Relaxed structures from a DFT study of these cases:
- atomic F on the Al/Sc-terminated Al3Sc(111) surface; 1.1 F atoms/nm²
- subsurface interstitial F under the Al/Sc-terminated Al3Sc(111) surface; 1.1 F atoms/nm²
- inward diffusion of F at the Al/Sc-terminated Al3Sc(111) surface; 1.1 F atoms/nm²
- outward diffusion of F at the Al/Sc-terminated Al3Sc(111) surface; 1.1 F atoms/nm²
- the transition state for diffusion of F into the Al/Sc-terminated Al3Sc(111) surface; 1.1 F atoms/nm²

They can include metastable forms, forms that only their symmetry keeps from distorting, and reference structures, such as a clean host or a free molecule. Many lattices were held, and may come from another functional. Learned potentials proposed many of the starting structures, and made any amorphous part.

A slab (54 Al, 1 F and 18 Sc atoms), relaxed in rev-vdW-DF2 with the first 24 atoms held:
73
Lattice="10.0212 0 0 -5.0106 8.6786 0 0 0 25.3" pbc="T T F"
Sc 3.34 0 5.5
Al 8.351 0 5.5
Al 0.835 1.446 5.5
Al 5.846 1.446 5.5
Sc -1.67 2.893 5.5
Al 3.34 2.893 5.5
Al 0.835 4.339 5.5
Al 5.846 4.339 5.5
Al -1.67 5.786 5.5
Sc 3.34 5.786 5.5
Al -4.176 7.232 5.5
Al 0.835 7.232 5.5
Al 1.67 0 7.862
Sc 6.681 0 7.862
Al -0.835 1.446 7.862
Al 4.176 1.446 7.862
Sc 1.67 2.893 7.862
Al 6.681 2.893 7.862
Al -0.835 4.339 7.862
Al 4.175 4.339 7.862
Sc -3.34 5.786 7.862
Al 1.67 5.786 7.862
Al -0.835 7.232 7.862
Al 4.175 7.232 7.862
Sc 0.003 0.004 10.238
Al 5.017 0.001 10.241
Al 7.517 1.449 10.228
Al 2.504 1.453 10.243
Al 0.011 2.895 10.244
Sc 5.01 2.896 10.235
Al -2.509 4.348 10.237
Al 2.506 4.342 10.241
Sc 0 5.784 10.241
Al 5.017 5.786 10.246
Al -2.504 7.236 10.238
Al 2.503 7.236 10.24
Sc 3.345 0 12.625
Al 8.346 0.001 12.584
Al 0.832 1.449 12.617
Al 5.842 1.452 12.591
Sc -1.67 2.903 12.607
Al 3.333 2.895 12.604
Al 0.832 4.344 12.623
Al 5.842 4.335 12.613
Al -1.679 5.789 12.611
Sc 3.331 5.791 12.633
Al -4.17 7.233 12.603
Al 0.825 7.224 12.612
Sc 6.674 0.018 14.9
Al 1.714 -0.001 15.011
Al 4.167 1.43 15.013
Al 9.174 1.45 14.959
Sc 1.671 2.91 14.986
Al 6.738 2.894 15.011
Al 4.194 4.345 14.974
Al -0.847 4.353 15.026
Sc 6.67 5.794 14.962
Al -0.832 7.245 15.045
Al 4.167 7.237 14.992
Al 1.721 5.796 15.083
Al -0.157 2.774 17.307
Sc 5.039 2.885 17.273
Sc -4.987 8.675 17.272
Sc 0.056 5.756 17.424
Al 2.563 7.344 17.386
Al 2.54 1.438 17.477
Al 7.505 1.443 17.544
Al -2.496 4.331 17.491
Al 2.652 4.304 17.524
Al 4.983 5.786 17.489
Al -2.485 7.252 17.546
Al 0.001 8.673 17.482
F 1.372 4.754 18.772

A slab (54 Al, 1 F and 18 Sc atoms), relaxed in rev-vdW-DF2 with the first 24 atoms held:
73
Lattice="10.0212 0 0 -5.0106 8.6786 0 0 0 25.3" pbc="T T F"
Sc 3.34 0 5.5
Al 8.351 0 5.5
Al 0.835 1.446 5.5
Al 5.846 1.446 5.5
Sc -1.67 2.893 5.5
Al 3.34 2.893 5.5
Al 0.835 4.339 5.5
Al 5.846 4.339 5.5
Al -1.67 5.786 5.5
Sc 3.34 5.786 5.5
Al -4.176 7.232 5.5
Al 0.835 7.232 5.5
Al 1.67 0 7.862
Sc 6.681 0 7.862
Al -0.835 1.446 7.862
Al 4.176 1.446 7.862
Sc 1.67 2.893 7.862
Al 6.681 2.893 7.862
Al -0.835 4.339 7.862
Al 4.175 4.339 7.862
Sc -3.34 5.786 7.862
Al 1.67 5.786 7.862
Al -0.835 7.232 7.862
Al 4.175 7.232 7.862
Sc 0.013 0.002 10.236
Al 5.028 0.004 10.245
Al 2.507 1.45 10.242
Al 7.52 1.453 10.229
Al 0.018 2.893 10.25
Sc 5.016 2.9 10.236
Al -2.503 4.348 10.239
Al 2.509 4.341 10.234
Sc 0.004 5.788 10.239
Al -2.5 7.237 10.241
Al 2.507 7.234 10.228
Al 5.028 5.791 10.251
Al 8.316 0.001 12.516
Sc 3.36 0.002 12.628
Al 5.845 1.461 12.617
Sc -1.673 2.912 12.621
Al 3.336 2.882 12.597
Al 0.847 4.331 12.607
Al 5.85 4.348 12.613
Al -1.677 5.804 12.601
Sc 3.336 5.778 12.625
Al 0.831 7.218 12.627
Al 0.824 1.423 12.657
Al -4.191 7.26 12.654
Sc 6.66 0.002 14.96
Al 4.19 1.418 15.045
Sc 1.71 2.913 14.963
Al 4.209 4.236 14.991
Al -0.806 4.453 14.994
Sc -3.302 5.776 14.968
Al -0.824 7.266 15.038
Al 1.805 0.001 15.067
Al -0.801 1.817 15.053
Al 6.735 2.892 15.068
Al 1.724 5.793 15.067
Al 4.211 6.876 15.059
F 8.855 0.011 15.489
Sc 5.011 2.897 17.332
Sc -0.004 5.787 17.336
Sc -4.995 8.677 17.392
Al 5.007 0.002 17.536
Al 2.524 1.44 17.549
Al -0.016 2.884 17.511
Al -2.498 4.326 17.512
Al 2.51 4.354 17.536
Al 4.998 5.797 17.511
Al -2.494 7.24 17.583
Al 7.476 1.528 17.746
Al 2.457 7.157 17.716
